Relaxed structures: P63/mmc Mg(10-10) on C2/m Ti8Se3(001)

8 cells of Mg(10-10) on 3 of Ti8Se3(001), with [0001] along [010]; the film is strained by +1.2% and −1.8% in the plane and +0.0% along its normal. The learned potential PET-MAD placed the film on the substrate, for up to three pairs of terminations. DFT then relaxed up to 6 Å on each side of the interface, with the rest of the substrate held and the rest of the film rigid, and the same atoms of each slab alone.

The interface (Mg80Se36Ti96), relaxed in r2SCAN+rVV10:
212
Lattice="-10.286 0 0 -5.143 -12.7163 0 0 0 43.2" pbc="T T F"
Se -12.004 -5.374 7.147
Se -8.575 -5.374 7.147
Se -5.147 -5.374 7.147
Se -13.715 -8.649 7.4
Se -10.287 -8.649 7.4
Se -6.858 -8.649 7.4
Ti -10.289 -3.486 7.388
Ti -6.861 -3.486 7.388
Ti -3.432 -3.486 7.388
Ti -13.709 -11.079 8.013
Ti -10.281 -11.079 8.013
Ti -6.852 -11.079 8.013
Ti -8.576 -1.3 8.079
Ti -5.147 -1.3 8.079
Ti -1.718 -1.3 8.079
Ti -10.289 -6.448 8.792
Ti -6.86 -6.448 8.792
Ti -3.432 -6.448 8.792
Ti -11.998 -9.188 9.235
Ti -8.57 -9.188 9.235
Ti -5.141 -9.188 9.235
Ti -8.574 -4.157 9.475
Ti -5.145 -4.157 9.475
Ti -1.717 -4.157 9.475
Ti -11.999 -12.397 9.678
Ti -8.57 -12.397 9.678
Ti -5.142 -12.397 9.678
Se -10.288 -2.309 9.71
Se -6.859 -2.309 9.71
Se -3.43 -2.309 9.71
Se -10.286 -8.161 10.909
Se -6.858 -8.161 10.909
Se -3.429 -8.161 10.909
Ti -13.712 -10.87 11.016
Ti -10.283 -10.87 11.016
Ti -6.854 -10.87 11.016
Ti -12.003 -6.324 11.181
Ti -8.574 -6.324 11.181
Ti -5.145 -6.324 11.181
Ti -8.573 -1.31 11.399
Ti -5.145 -1.31 11.399
Ti -1.716 -1.31 11.399
Ti -10.288 -4.091 11.748
Ti -6.859 -4.091 11.748
Ti -3.431 -4.091 11.748
Ti -12 -9.192 12.449
Ti -8.572 -9.192 12.449
Ti -5.143 -9.192 12.449
Ti -12 -12.105 12.836
Ti -8.572 -12.105 12.836
Ti -5.143 -12.105 12.836
Se -10.286 -1.99 13.215
Se -6.857 -1.99 13.215
Se -3.429 -1.99 13.215
Ti -10.286 -7.012 13.538
Ti -6.857 -7.012 13.538
Ti -3.429 -7.012 13.538
Se -12 -5.017 13.468
Se -8.572 -5.017 13.468
Se -5.143 -5.017 13.468
Ti -13.715 -10.351 14.378
Ti -10.286 -10.351 14.378
Ti -6.857 -10.351 14.378
Se -12 -8.44 14.953
Se -8.572 -8.44 14.953
Se -5.143 -8.44 14.953
Ti -8.572 -1.1 14.983
Ti -5.143 -1.1 14.983
Ti -1.714 -1.1 14.983
Ti -10.286 -3.789 15.05
Ti -6.857 -3.789 15.05
Ti -3.429 -3.789 15.05
Se -12 -11.902 15.54
Se -8.572 -11.902 15.54
Se -5.143 -11.902 15.54
Ti -12 -5.94 15.947
Ti -8.572 -5.94 15.947
Ti -5.143 -5.94 15.947
Ti -10.286 -8.091 16.867
Ti -6.857 -8.091 16.867
Ti -3.429 -8.091 16.867
Ti -8.572 -3.339 17.153
Ti -5.143 -3.339 17.153
Ti -1.714 -3.339 17.153
Ti -10.286 -1.088 17.354
Ti -6.857 -1.088 17.354
Ti -3.429 -1.088 17.354
Ti -13.714 -11.502 17.468
Ti -10.292 -11.512 17.454
Ti -6.853 -11.511 17.453
Se -8.571 -9.649 18.031
Ti -10.3 -5.526 18.007
Ti -6.844 -5.524 18.005
Ti -3.429 -5.517 17.992
Se -11.995 -9.642 18.068
Se -5.149 -9.642 18.067
Se -10.29 -3.068 19.075
Se -6.855 -3.068 19.076
Se -3.428 -3.066 19.078
Ti -8.571 -7.163 19.191
Ti -12.023 -7.206 19.295
Ti -5.125 -7.206 19.297
Ti -8.572 -11.646 19.729
Ti -8.574 -1.212 19.691
Ti -5.157 -1.207 19.696
Ti -1.7 -1.205 19.699
Ti -12.019 -11.608 19.828
Ti -5.122 -11.607 19.827
Ti -13.716 -9.365 20.01
Ti -10.231 -9.367 19.992
Ti -6.911 -9.364 19.996
Ti -12.023 -4.597 20.299
Ti -8.571 -4.564 20.288
Ti -5.118 -4.597 20.299
Ti -10.22 -6.897 21.302
Ti -6.925 -6.897 21.308
Ti -3.428 -6.949 21.514
Se -10.258 -0.762 21.642
Se -6.885 -0.778 21.64
Se -3.431 -0.715 21.604
Ti -10.275 -11.542 22.028
Ti -6.882 -11.537 22.028
Ti -11.9 -9.176 22.005
Ti -5.238 -9.177 22.009
Ti -13.702 -11.461 22.231
Se -10.294 -4.409 22.23
Se -6.849 -4.404 22.228
Ti -8.581 -9.245 22.262
Se -3.428 -4.462 22.289
Ti -5.061 -2.459 22.425
Ti -1.79 -2.455 22.416
Ti -8.584 -2.441 22.687
Mg -11.127 -7.069 24.157
Mg -6.025 -7.074 24.163
Mg -0.655 -0.623 24.449
Mg -11.097 -10.243 24.523
Mg -6.058 -10.238 24.529
Mg -6.214 -0.628 24.452
Mg -13.717 -8.611 24.589
Mg -8.576 -11.805 24.741
Mg -10.991 -3.752 24.744
Mg -6.175 -3.754 24.742
Mg -3.437 -5.427 25.023
Mg -3.436 -2.22 25.126
Mg -8.582 -5.491 25.186
Mg -8.58 -8.553 25.299
Mg -13.719 -11.674 25.38
Mg -8.581 -2.169 25.577
Mg -11.209 -8.603 27.087
Mg -5.953 -8.6 27.091
Mg -11.144 -5.508 27.089
Mg -6.02 -5.512 27.09
Mg -11.131 -11.793 27.175
Mg -6.032 -11.794 27.174
Mg -11.17 -2.21 27.313
Mg -5.993 -2.208 27.311
Mg -13.725 -10.155 28.045
Mg -8.585 -10.195 27.965
Mg -3.441 -7.008 27.957
Mg -3.437 -3.862 27.962
Mg -3.44 -0.641 27.982
Mg -8.587 -7.056 28.063
Mg -8.58 -3.892 28.064
Mg -8.581 -0.605 28.137
Mg -11.154 -10.19 29.934
Mg -6.011 -10.19 29.934
Mg -11.154 -7.011 29.934
Mg -6.011 -7.011 29.934
Mg -11.154 -3.832 29.934
Mg -6.011 -3.832 29.934
Mg -6.011 -0.653 29.934
Mg -0.868 -0.653 29.934
Mg -13.726 -11.78 30.841
Mg -8.582 -11.78 30.841
Mg -13.726 -8.601 30.841
Mg -8.582 -8.601 30.841
Mg -8.582 -5.421 30.841
Mg -3.439 -5.421 30.841
Mg -8.582 -2.243 30.841
Mg -3.439 -2.243 30.841
Mg -11.151 -11.78 32.697
Mg -6.008 -11.78 32.697
Mg -11.151 -8.601 32.697
Mg -6.008 -8.601 32.697
Mg -11.15 -5.422 32.697
Mg -6.008 -5.422 32.697
Mg -11.15 -2.243 32.697
Mg -6.008 -2.243 32.697
Mg -13.723 -10.191 33.544
Mg -8.58 -10.191 33.544
Mg -8.58 -7.012 33.544
Mg -3.437 -7.012 33.544
Mg -8.58 -3.833 33.544
Mg -3.437 -3.833 33.544
Mg -8.58 -0.653 33.544
Mg -3.437 -0.653 33.544
Mg -11.149 -10.194 35.467
Mg -6.006 -10.194 35.467
Mg -11.149 -7.015 35.467
Mg -6.006 -7.015 35.467
Mg -11.149 -3.836 35.467
Mg -6.006 -3.836 35.467
Mg -6.006 -0.657 35.467
Mg -0.863 -0.657 35.467
Mg -13.72 -11.783 36.237
Mg -8.577 -11.783 36.237
Mg -13.72 -8.604 36.237
Mg -8.577 -8.604 36.237
Mg -8.577 -5.425 36.237
Mg -3.434 -5.425 36.237
Mg -8.577 -2.246 36.237
Mg -3.434 -2.246 36.237

The strained slab of P63/mmc Mg(10-10) alone (Mg80), relaxed in r2SCAN+rVV10:
80
Lattice="-10.286 0 0 -5.143 -12.7163 0 0 0 25.6" pbc="T T F"
Mg -11.153 -10.166 6.956
Mg -6.009 -10.166 6.953
Mg -11.153 -6.989 6.959
Mg -6.008 -6.988 6.957
Mg -11.152 -3.812 6.964
Mg -6.009 -3.808 6.957
Mg -6.01 -0.63 6.959
Mg -0.866 -0.631 6.955
Mg -13.725 -11.756 7.718
Mg -8.581 -11.756 7.716
Mg -13.726 -8.58 7.721
Mg -8.582 -8.579 7.715
Mg -8.58 -5.402 7.716
Mg -3.439 -5.399 7.72
Mg -8.582 -2.22 7.72
Mg -3.438 -2.219 7.717
Mg -11.157 -11.753 9.646
Mg -6.015 -11.753 9.645
Mg -11.158 -8.574 9.648
Mg -6.015 -8.573 9.646
Mg -11.157 -5.392 9.645
Mg -6.013 -5.396 9.647
Mg -11.159 -2.213 9.648
Mg -6.015 -2.215 9.649
Mg -13.731 -10.165 10.489
Mg -8.586 -10.162 10.489
Mg -8.588 -6.984 10.486
Mg -3.445 -6.986 10.488
Mg -8.587 -3.806 10.487
Mg -3.445 -3.806 10.488
Mg -8.588 -0.627 10.488
Mg -3.446 -0.625 10.488
Mg -11.163 -10.163 12.345
Mg -6.02 -10.163 12.345
Mg -11.163 -6.984 12.345
Mg -6.02 -6.984 12.345
Mg -11.163 -3.805 12.345
Mg -6.02 -3.805 12.345
Mg -6.02 -0.626 12.345
Mg -0.877 -0.626 12.345
Mg -13.734 -11.753 13.252
Mg -8.591 -11.753 13.252
Mg -13.734 -8.574 13.252
Mg -8.591 -8.574 13.252
Mg -8.591 -5.394 13.252
Mg -3.448 -5.394 13.252
Mg -8.591 -2.216 13.252
Mg -3.448 -2.216 13.252
Mg -11.159 -11.753 15.107
Mg -6.016 -11.753 15.107
Mg -11.159 -8.574 15.107
Mg -6.016 -8.574 15.107
Mg -11.159 -5.395 15.107
Mg -6.016 -5.395 15.107
Mg -11.159 -2.216 15.107
Mg -6.016 -2.216 15.107
Mg -13.732 -10.164 15.955
Mg -8.589 -10.164 15.955
Mg -8.589 -6.985 15.955
Mg -3.446 -6.985 15.955
Mg -8.589 -3.806 15.955
Mg -3.446 -3.806 15.955
Mg -8.589 -0.626 15.955
Mg -3.446 -0.626 15.955
Mg -11.158 -10.167 17.878
Mg -6.015 -10.167 17.878
Mg -11.158 -6.988 17.878
Mg -6.015 -6.988 17.878
Mg -11.158 -3.809 17.878
Mg -6.015 -3.809 17.878
Mg -6.015 -0.63 17.878
Mg -0.872 -0.63 17.878
Mg -13.729 -11.756 18.647
Mg -8.586 -11.756 18.647
Mg -13.729 -8.577 18.647
Mg -8.586 -8.577 18.647
Mg -8.586 -5.398 18.647
Mg -3.443 -5.398 18.647
Mg -8.586 -2.219 18.647
Mg -3.443 -2.219 18.647

The interface (Mg80Se36Ti96), relaxed in r2SCAN+rVV10:
212
Lattice="-10.286 0 0 -5.143 -12.7163 0 0 0 43.2" pbc="T T F"
Se -10.29 -5.938 7.287
Se -6.862 -5.938 7.287
Se -3.433 -5.938 7.287
Ti -12.004 -7.859 7.426
Ti -8.576 -7.859 7.426
Ti -5.147 -7.859 7.426
Ti -8.579 -1.325 7.59
Ti -5.15 -1.325 7.59
Ti -1.722 -1.325 7.59
Ti -12.004 -11.745 7.738
Ti -8.575 -11.745 7.738
Ti -5.146 -11.745 7.738
Se -13.717 -9.738 7.816
Se -10.288 -9.738 7.816
Se -6.859 -9.738 7.816
Ti -10.292 -3.561 8.367
Ti -6.863 -3.561 8.367
Ti -3.434 -3.561 8.367
Ti -12.002 -5.871 9.312
Ti -8.574 -5.871 9.312
Ti -5.145 -5.871 9.312
Ti -10.285 -1.071 9.663
Ti -6.856 -1.071 9.663
Ti -3.428 -1.071 9.663
Ti -13.715 -11.517 9.851
Ti -10.287 -11.517 9.851
Ti -6.858 -11.517 9.851
Ti -12.001 -9.227 9.866
Ti -8.572 -9.227 9.866
Ti -5.143 -9.227 9.866
Ti -8.572 -3.235 10.443
Ti -5.143 -3.235 10.443
Ti -1.714 -3.235 10.443
Se -10.286 -7.386 10.546
Se -6.857 -7.386 10.546
Se -3.429 -7.386 10.546
Ti -10.287 -4.958 11.606
Ti -6.858 -4.958 11.606
Ti -3.43 -4.958 11.606
Se -8.572 -0.797 11.567
Se -5.143 -0.797 11.567
Se -1.714 -0.797 11.567
Ti -12 -11.641 12.127
Ti -8.572 -11.641 12.127
Ti -5.143 -11.641 12.127
Ti -13.715 -9.353 12.257
Ti -10.286 -9.353 12.257
Ti -6.857 -9.353 12.257
Ti -12 -7.101 12.459
Ti -8.572 -7.101 12.459
Ti -5.143 -7.101 12.459
Ti -10.286 -2.35 12.744
Ti -6.857 -2.35 12.744
Ti -3.429 -2.35 12.744
Ti -12 -4.501 13.664
Ti -8.572 -4.501 13.664
Ti -5.143 -4.501 13.664
Se -13.715 -11.255 14.071
Se -10.286 -11.255 14.071
Se -6.857 -11.255 14.071
Ti -12 -9.341 14.628
Ti -8.572 -9.341 14.628
Ti -5.143 -9.341 14.628
Ti -10.286 -6.652 14.561
Ti -6.857 -6.652 14.561
Ti -3.429 -6.652 14.561
Se -8.572 -2.001 14.659
Se -5.143 -2.001 14.659
Se -1.714 -2.001 14.659
Ti -10.286 -0.09 15.233
Ti -6.857 -0.09 15.233
Ti -3.429 -0.09 15.233
Se -12 -5.423 16.143
Se -8.572 -5.423 16.143
Se -5.143 -5.423 16.143
Ti -10.286 -3.428 16.073
Ti -6.857 -3.428 16.073
Ti -3.429 -3.428 16.073
Se -10.286 -8.451 16.396
Se -6.857 -8.451 16.396
Se -3.429 -8.451 16.396
Ti -13.715 -11.052 16.776
Ti -10.286 -11.052 16.776
Ti -6.857 -11.052 16.776
Ti -8.572 -1.249 17.163
Ti -5.143 -1.249 17.163
Ti -1.714 -1.249 17.163
Ti -10.266 -6.353 17.92
Ti -6.862 -6.357 17.937
Ti -3.443 -6.333 17.911
Ti -5.154 -9.18 18.232
Ti -12.005 -9.133 18.209
Ti -8.555 -9.243 18.258
Ti -8.574 -4.111 18.393
Ti -5.125 -4.094 18.392
Ti -1.727 -4.092 18.388
Ti -12.02 -12.355 18.595
Ti -5.163 -12.321 18.59
Ti -8.543 -12.211 18.599
Se -10.299 -2.26 18.705
Se -6.854 -2.278 18.692
Se -3.417 -2.215 18.734
Ti -13.719 -10.753 19.854
Se -3.45 -8.15 19.911
Se -6.842 -8.298 20.038
Se -10.268 -8.234 19.965
Ti -10.336 -10.909 20.077
Ti -11.982 -6.351 20.091
Ti -8.53 -6.377 20.169
Ti -5.194 -6.347 20.162
Ti -6.801 -11.018 20.286
Ti -8.581 -1.331 20.386
Ti -5.147 -1.243 20.391
Ti -1.697 -1.224 20.473
Ti -10.27 -4.081 20.641
Ti -3.435 -4.066 20.644
Ti -6.858 -4.063 20.659
Ti -12.083 -9.101 21.559
Ti -12.15 -12.032 21.664
Ti -8.591 -9.226 21.685
Ti -5.005 -9.209 21.671
Ti -15.148 -12.107 21.942
Ti -8.729 -12.087 21.994
Se -10.24 -1.998 22.23
Se -3.467 -1.974 22.227
Se -6.854 -1.895 22.155
Ti -10.209 -7.004 22.333
Ti -3.492 -6.974 22.323
Se -11.99 -5.106 22.32
Se -8.566 -5.043 22.429
Se -5.14 -5.026 22.428
Ti -6.854 -7.034 22.476
Mg -10.554 -10.264 23.553
Mg -6.786 -10.526 23.653
Mg -13.433 -10.193 23.749
Mg -1.683 -0.874 24.001
Mg -6.833 -3.84 24.186
Mg -6.799 -0.497 24.403
Mg -11.993 -7.465 24.544
Mg -1.678 -4.026 24.611
Mg -8.632 -8.343 24.715
Mg -5.1 -8.24 24.731
Mg -9.418 -5.54 25.128
Mg -4.226 -5.487 25.134
Mg -9.422 -2.394 25.134
Mg -4.221 -2.35 25.128
Mg -14.784 -12.11 25.288
Mg -9.126 -12.002 25.278
Mg -6.822 -5.807 26.753
Mg -6.817 -2.451 26.926
Mg -1.674 -2.359 27.015
Mg -11.965 -11.935 27.065
Mg -11.957 -8.908 27.068
Mg -6.833 -8.935 27.104
Mg -11.967 -5.68 27.119
Mg -6.816 -12.005 27.152
Mg -4.266 -7.248 27.85
Mg -9.389 -10.392 27.901
Mg -4.248 -10.39 27.863
Mg -9.374 -7.249 27.857
Mg -9.372 -4.068 27.898
Mg -4.27 -4.057 27.905
Mg -9.368 -0.883 27.969
Mg -4.271 -0.866 27.952
Mg -11.961 -10.413 29.806
Mg -6.819 -10.413 29.806
Mg -11.962 -7.234 29.806
Mg -6.819 -7.234 29.806
Mg -6.819 -4.055 29.806
Mg -1.675 -4.055 29.806
Mg -6.818 -0.876 29.806
Mg -1.675 -0.876 29.806
Mg -14.533 -12.002 30.713
Mg -9.39 -12.002 30.713
Mg -9.39 -8.823 30.713
Mg -4.247 -8.823 30.713
Mg -9.39 -5.644 30.713
Mg -4.247 -5.644 30.713
Mg -9.39 -2.465 30.713
Mg -4.247 -2.465 30.713
Mg -11.958 -12.003 32.569
Mg -6.815 -12.003 32.569
Mg -11.958 -8.824 32.569
Mg -6.815 -8.824 32.569
Mg -11.958 -5.644 32.569
Mg -6.815 -5.644 32.569
Mg -6.815 -2.466 32.569
Mg -1.672 -2.466 32.569
Mg -9.387 -10.414 33.416
Mg -4.245 -10.414 33.416
Mg -9.387 -7.234 33.416
Mg -4.245 -7.234 33.416
Mg -9.387 -4.055 33.416
Mg -4.245 -4.055 33.416
Mg -9.388 -0.876 33.416
Mg -4.245 -0.876 33.416
Mg -11.957 -10.417 35.339
Mg -6.814 -10.417 35.339
Mg -11.957 -7.238 35.339
Mg -6.814 -7.238 35.339
Mg -6.814 -4.059 35.339
Mg -1.671 -4.059 35.339
Mg -6.814 -0.88 35.339
Mg -1.671 -0.88 35.339
Mg -14.528 -12.006 36.108
Mg -9.385 -12.006 36.108
Mg -9.385 -8.827 36.108
Mg -4.242 -8.827 36.108
Mg -9.385 -5.648 36.108
Mg -4.242 -5.648 36.108
Mg -9.385 -2.469 36.108
Mg -4.242 -2.469 36.108

The interface (Mg80Se36Ti96), relaxed in r2SCAN+rVV10:
212
Lattice="-10.286 0 0 -5.143 -12.7163 0 0 0 43.2" pbc="T T F"
Se -13.713 -8.497 6.939
Se -10.285 -8.497 6.939
Se -6.856 -8.497 6.939
Ti -13.714 -10.996 7.501
Ti -10.285 -10.996 7.501
Ti -6.856 -10.996 7.501
Ti -8.574 -1.071 7.648
Ti -5.146 -1.071 7.648
Ti -1.717 -1.071 7.648
Ti -10.291 -6.457 8.47
Ti -6.863 -6.457 8.47
Ti -3.434 -6.457 8.47
Ti -11.998 -9.162 8.768
Ti -8.569 -9.162 8.768
Ti -5.141 -9.162 8.768
Ti -8.576 -4.18 8.906
Ti -5.147 -4.18 8.906
Ti -1.719 -4.18 8.906
Ti -11.999 -12.363 9.133
Ti -8.571 -12.363 9.133
Ti -5.142 -12.363 9.133
Se -10.289 -2.292 9.115
Se -6.86 -2.292 9.115
Se -3.431 -2.292 9.115
Ti -13.712 -10.884 10.505
Ti -10.283 -10.884 10.505
Ti -6.854 -10.884 10.505
Se -10.284 -8.184 10.464
Se -6.855 -8.184 10.464
Se -3.427 -8.184 10.464
Ti -12 -6.319 10.661
Ti -8.571 -6.319 10.661
Ti -5.143 -6.319 10.661
Ti -8.573 -1.305 10.85
Ti -5.144 -1.305 10.85
Ti -1.716 -1.305 10.85
Ti -10.286 -4.08 11.166
Ti -6.857 -4.08 11.166
Ti -3.429 -4.08 11.166
Ti -11.998 -9.2 11.974
Ti -8.569 -9.2 11.974
Ti -5.141 -9.2 11.974
Ti -12 -12.105 12.31
Ti -8.572 -12.105 12.31
Ti -5.143 -12.105 12.31
Se -10.286 -1.99 12.689
Se -6.857 -1.99 12.689
Se -3.429 -1.99 12.689
Se -12 -5.017 12.942
Se -8.572 -5.017 12.942
Se -5.143 -5.017 12.942
Ti -10.286 -7.012 13.012
Ti -6.857 -7.012 13.012
Ti -3.429 -7.012 13.012
Ti -13.715 -10.351 13.852
Ti -10.286 -10.351 13.852
Ti -6.857 -10.351 13.852
Se -12 -8.44 14.427
Se -8.572 -8.44 14.427
Se -5.143 -8.44 14.427
Ti -10.286 -3.789 14.524
Ti -6.857 -3.789 14.524
Ti -3.429 -3.789 14.524
Ti -8.572 -1.1 14.457
Ti -5.143 -1.1 14.457
Ti -1.714 -1.1 14.457
Se -12 -11.902 15.014
Se -8.572 -11.902 15.014
Se -5.143 -11.902 15.014
Ti -12 -5.94 15.421
Ti -8.572 -5.94 15.421
Ti -5.143 -5.94 15.421
Ti -10.286 -8.091 16.341
Ti -6.857 -8.091 16.341
Ti -3.429 -8.091 16.341
Ti -8.572 -3.339 16.627
Ti -5.143 -3.339 16.627
Ti -1.714 -3.339 16.627
Ti -10.286 -1.088 16.828
Ti -6.857 -1.088 16.828
Ti -3.429 -1.088 16.828
Ti -13.715 -11.516 16.958
Ti -10.286 -11.516 16.958
Ti -6.857 -11.516 16.958
Ti -10.286 -5.524 17.468
Ti -6.857 -5.524 17.468
Ti -3.429 -5.524 17.468
Se -12 -9.651 17.562
Se -8.572 -9.651 17.562
Se -5.143 -9.651 17.562
Ti -8.572 -7.168 18.602
Se -10.28 -3.052 18.564
Se -6.863 -3.052 18.564
Se -3.429 -3.045 18.554
Ti -11.986 -7.21 18.667
Ti -5.155 -7.212 18.669
Ti -8.573 -1.216 19.207
Ti -5.159 -1.206 19.218
Ti -1.698 -1.206 19.219
Ti -12.024 -11.652 19.308
Ti -5.117 -11.653 19.305
Ti -8.572 -11.647 19.261
Ti -13.714 -9.421 19.459
Ti -10.246 -9.405 19.492
Ti -6.895 -9.408 19.491
Ti -11.995 -4.563 19.776
Ti -8.57 -4.577 19.798
Ti -5.148 -4.562 19.776
Ti -10.245 -6.701 20.676
Ti -6.898 -6.703 20.678
Ti -3.428 -6.684 20.653
Se -10.249 -0.77 21.195
Se -6.894 -0.77 21.197
Se -3.431 -0.693 21.15
Ti -10.342 -11.48 21.527
Ti -6.807 -11.485 21.528
Ti -11.959 -8.958 21.473
Ti -5.181 -8.962 21.469
Ti -13.718 -11.41 21.659
Se -3.43 -4.19 21.692
Ti -8.569 -9.194 21.77
Se -10.3 -4.223 21.768
Se -6.845 -4.229 21.772
Ti -5.082 -2.337 22.198
Ti -1.776 -2.336 22.196
Ti -8.567 -2.366 22.439
Ti -12.147 -5.838 22.785
Ti -4.992 -5.839 22.793
Se -3.428 -7.943 23.023
Ti -8.574 -5.718 23.015
Se -10.298 -7.692 23.056
Se -6.837 -7.698 23.055
Mg -8.571 -11.695 24.076
Mg -11.216 -10.113 24.189
Mg -5.917 -10.115 24.186
Mg -6.268 -0.469 24.166
Mg -0.584 -0.462 24.161
Mg -10.93 -3.651 24.572
Mg -6.216 -3.655 24.57
Mg -3.426 -1.984 24.981
Mg -10.918 -6.64 25.307
Mg -6.247 -6.633 25.303
Mg -13.712 -11.505 25.376
Mg -3.427 -5.091 25.368
Mg -8.572 -8.742 25.479
Mg -8.573 -1.898 25.513
Mg -3.429 -8.351 25.615
Mg -8.578 -4.947 25.822
Mg -11.037 -11.574 27.027
Mg -6.101 -11.573 27.022
Mg -5.98 -1.934 27.271
Mg -0.875 -1.939 27.273
Mg -11.151 -8.539 27.42
Mg -5.996 -8.533 27.42
Mg -11.155 -5.013 27.597
Mg -5.988 -5.02 27.601
Mg -3.429 -0.4 28.145
Mg -8.571 -6.829 28.17
Mg -3.42 -6.741 28.227
Mg -3.424 -3.496 28.189
Mg -8.574 -0.333 28.229
Mg -13.715 -10.019 28.26
Mg -8.573 -10.047 28.317
Mg -8.574 -3.442 28.367
Mg -11.142 -9.919 30.148
Mg -5.999 -9.919 30.148
Mg -11.142 -6.74 30.148
Mg -5.999 -6.74 30.148
Mg -11.142 -3.561 30.148
Mg -5.999 -3.561 30.148
Mg -5.999 -0.382 30.148
Mg -0.856 -0.382 30.148
Mg -13.714 -11.509 31.055
Mg -8.571 -11.509 31.055
Mg -8.571 -8.33 31.055
Mg -3.428 -8.33 31.055
Mg -8.571 -5.151 31.055
Mg -3.428 -5.151 31.055
Mg -8.571 -1.971 31.055
Mg -3.428 -1.971 31.055
Mg -11.139 -11.509 32.911
Mg -5.996 -11.509 32.911
Mg -11.139 -8.33 32.911
Mg -5.996 -8.33 32.911
Mg -11.139 -5.151 32.911
Mg -5.996 -5.151 32.911
Mg -5.996 -1.972 32.911
Mg -0.853 -1.972 32.911
Mg -13.711 -9.92 33.758
Mg -8.568 -9.92 33.758
Mg -8.568 -6.741 33.758
Mg -3.425 -6.741 33.758
Mg -8.568 -3.562 33.758
Mg -3.425 -3.562 33.758
Mg -8.568 -0.383 33.758
Mg -3.425 -0.383 33.758
Mg -11.138 -9.923 35.681
Mg -5.995 -9.923 35.681
Mg -11.138 -6.744 35.681
Mg -5.995 -6.744 35.681
Mg -11.138 -3.565 35.681
Mg -5.995 -3.565 35.681
Mg -5.995 -0.386 35.681
Mg -0.852 -0.386 35.681
Mg -13.709 -11.512 36.451
Mg -8.566 -11.512 36.451
Mg -8.566 -8.333 36.451
Mg -3.423 -8.333 36.451
Mg -8.566 -5.154 36.451
Mg -3.423 -5.154 36.451
Mg -8.566 -1.975 36.451
Mg -3.423 -1.975 36.451
